Relaxed structures from a DFT study of these cases:
- HfCl4 adsorbed on a full inhibitor layer of butylphosphonic acid (bound by BuPO3H2 + OH* → PC4H10O3* + H2O; 4.7 per nm²) on amorphous Ta2O5 with 4.7 OH per nm²
- the reaction [C4H9O3P]H* + HfCl4 → [C4H9O3P]HfCl3* + HCl at a full inhibitor layer of butylphosphonic acid (bound by BuPO3H2 + OH* → PC4H10O3* + H2O; 4.7 per nm²) on amorphous Ta2O5 with 4.7 OH per nm²
- HfCl4 adsorbed on a full inhibitor layer of butylphosphonic acid (bound by BuPO3H2 + OH* → PC4H10O3* + H2O; 4.7 per nm²), less one molecule per cell, on amorphous Ta2O5 with 4.7 OH per nm²
- the reaction [C4H9O3P]H* + HfCl4 → [C4H9O3P]HfCl3* + HCl at a full inhibitor layer of butylphosphonic acid (bound by BuPO3H2 + OH* → PC4H10O3* + H2O; 4.7 per nm²), less one molecule per cell, on amorphous Ta2O5 with 4.7 OH per nm²
- the reaction O-H* + HfCl4 → O-HfCl3* + HCl at a full inhibitor layer of butylphosphonic acid (bound by BuPO3H2 + OH* → PC4H10O3* + H2O; 4.7 per nm²), less one molecule per cell, on amorphous Ta2O5 with 4.7 OH per nm²

They can include metastable forms and reference structures, such as a clean host or a free molecule. Learned potentials proposed many of the starting structures, and made any amorphous part.

A slab (C20Cl3H56HfO76P5Ta24), relaxed in r2SCAN+rVV10 with the first 49 atoms held:
185
Lattice="11.1278 0 0 -0.443 11.4116 0 0 0 32.5" pbc="T T F"
H 3.724 9.519 6
H 2.882 7.387 6.176
O 2.842 9.295 6.318
O 2.924 6.495 6.567
H 0.595 9.244 6.573
H 1.854 0.684 7.546
O 0.745 9.534 7.479
H 6.773 5.905 7.679
O 9.882 7.999 7.74
O 7.698 6.181 7.752
O 4.599 10.291 7.785
O 2.536 0.328 8.125
O 4.84 5.154 8.054
Ta 2.679 9.712 8.248
Ta 3.183 6.081 8.387
O 7.596 0.341 8.471
O 9.711 10.951 8.577
H 5.228 4.593 8.747
O 1.61 5.16 8.701
O 10.525 2.332 8.774
O 10.202 5.142 8.752
Ta 9.133 6.652 8.841
O 3.209 7.957 8.753
Ta 5.841 0.005 9.033
O 1.934 2.64 8.963
Ta 10.502 9.309 9.037
O 4.866 1.625 9.154
Ta 9.224 1.087 9.33
Ta 0.371 3.85 9.551
O 7.918 2.576 9.663
O 1.227 9.525 9.707
Ta 3.028 1.444 9.814
O 8.508 8.423 9.819
O 3.427 10.754 9.916
O -0.254 7.551 10.129
O 3.652 5.793 10.381
O 8.093 5.995 10.474
O 5.946 4.169 10.618
O 5.814 10.594 10.649
Ta 7.89 4.029 10.814
O 9.86 3.814 10.904
O 9.649 0.663 11.041
O 5.704 8.032 10.97
O 10.435 9.963 11.014
O 1.763 1.004 11.234
O 3.557 2.826 11.165
O 1.224 3.877 11.188
Ta 7.494 7.897 11.373
O 2.809 8.551 11.393
Ta 0.801 8.455 11.535
Ta 4.319 4.612 11.576
Ta 4.329 9.557 11.59
Ta -0.267 11.359 12.301
O 1.332 6.814 12.424
O -0.073 1.977 12.543
O 7.61 9.415 12.544
O 8.051 3.77 12.62
O 10.143 7.992 12.595
O 3.672 11.018 12.644
Ta 1.995 2.592 12.684
O 0.957 9.913 12.77
Ta 10.123 3.58 12.945
O 5.453 5.349 12.936
O 2.9 4.641 12.974
O 7.788 6.796 12.986
O 10.509 5.412 13.288
O 4.839 8.763 13.267
O 1.635 0.791 13.742
O 3.536 2.238 13.689
O 9.706 11.001 13.727
O 0.87 3.704 13.858
Ta 1.48 5.698 13.913
O 7.814 0.664 14.093
H 8.451 1.403 14.083
Ta 9.723 7.12 14.16
Ta 8.054 10.115 14.222
Ta 3.47 0.331 14.29
Ta 6.68 5.758 14.314
O 9.311 2.98 14.536
O 2.949 6.957 14.559
O 5.262 0.898 14.784
Ta 4.164 8.257 14.944
O 0.257 7.071 14.963
O 8.859 8.617 15.049
O 3.222 9.9 15.047
O 8.557 5.719 15.119
O 5.795 7.098 15.211
O 6.426 10.054 15.227
O 6.724 4.226 15.362
Ta 6.69 0.55 15.865
O 1.649 5.014 15.866
Ta 8.522 3.777 16.13
H 0.35 0.038 16.179
O 3.145 0.753 16.341
O 7.328 2.194 16.418
O 10.35 4.668 16.515
O 8.251 11.332 16.454
O 9.753 2.256 16.975
P 0.623 5.004 16.993
H 0.49 7.102 16.951
H 6.925 8.216 17.028
O 4.216 8.297 17.029
C 0.095 0.004 17.245
O 5.431 0.15 17.34
P 9.626 0.786 17.362
H 9.997 9.4 17.411
H 0.622 9.522 17.395
P 3.902 0.3 17.586
O 0.6 6.441 17.661
H 3.36 9.548 17.671
H 0.82 0.644 17.756
H 1.288 2.936 17.785
C -0.286 9.985 17.794
O 8.017 4.4 17.938
O 4.832 5.962 17.869
P 5 7.422 18.066
C 6.698 8.011 18.077
O 2.945 10.334 18.121
C 1.15 3.903 18.281
H 7.344 7.175 18.366
H 7.757 9.83 18.499
H 3.866 2.438 18.559
H 2.134 4.244 18.62
H 5.454 4.801 18.598
O 9.115 0.682 18.822
C 3.692 1.426 18.938
C 6.954 9.247 18.948
H 6.078 9.905 18.94
H 10.302 3.518 19.04
O 5.818 4.006 19.124
H 8.539 1.487 19.161
H 2.647 1.362 19.258
P 7.369 3.924 19.279
C -0.248 9.929 19.319
C 0.153 3.795 19.435
H 10.35 7.825 19.453
O 4.359 7.872 19.464
H 0.938 8.13 19.514
O 7.762 2.547 19.701
H 9.955 10.341 19.728
H 0.562 10.576 19.674
H 5.671 1.324 19.777
C -0.031 8.521 19.843
H 0.045 4.777 19.907
H 0.623 1.782 20.009
C 4.648 1.11 20.092
H 7.456 6.094 20.245
H 4.597 0.042 20.329
H 8.987 5.246 20.35
H 8.329 8.462 20.399
C 7.327 8.905 20.386
C 0.58 2.772 20.479
C 7.908 5.129 20.492
H 1.594 3.004 20.82
H 6.659 8.126 20.764
H -0.067 8.487 20.933
H 7.944 10.899 20.979
H 4.33 2.981 21.089
Hf 3.525 7.764 21.191
C 4.329 1.916 21.345
H 9.749 2.447 21.335
Cl 2.092 5.957 21.297
C 7.273 10.107 21.317
H 6.265 10.531 21.344
H 3.318 1.673 21.69
C 10.755 2.716 21.664
Cl 2.538 9.762 21.817
C 7.604 4.751 21.939
H 6.351 1.836 22.108
H 7.967 3.738 22.134
H 6.521 4.728 22.101
H 10.7 3.687 22.165
H 7.548 9.835 22.338
H -0.047 1.98 22.401
C 5.334 1.644 22.457
H 9.338 5.721 22.75
H 7.913 6.738 22.708
H 5.284 0.602 22.782
Cl 5.098 7.32 22.821
C 8.255 5.72 22.921
H 5.147 2.274 23.328
C 7.959 5.361 24.369
H 8.323 4.358 24.603
H 6.884 5.376 24.563
H 8.432 6.059 25.061
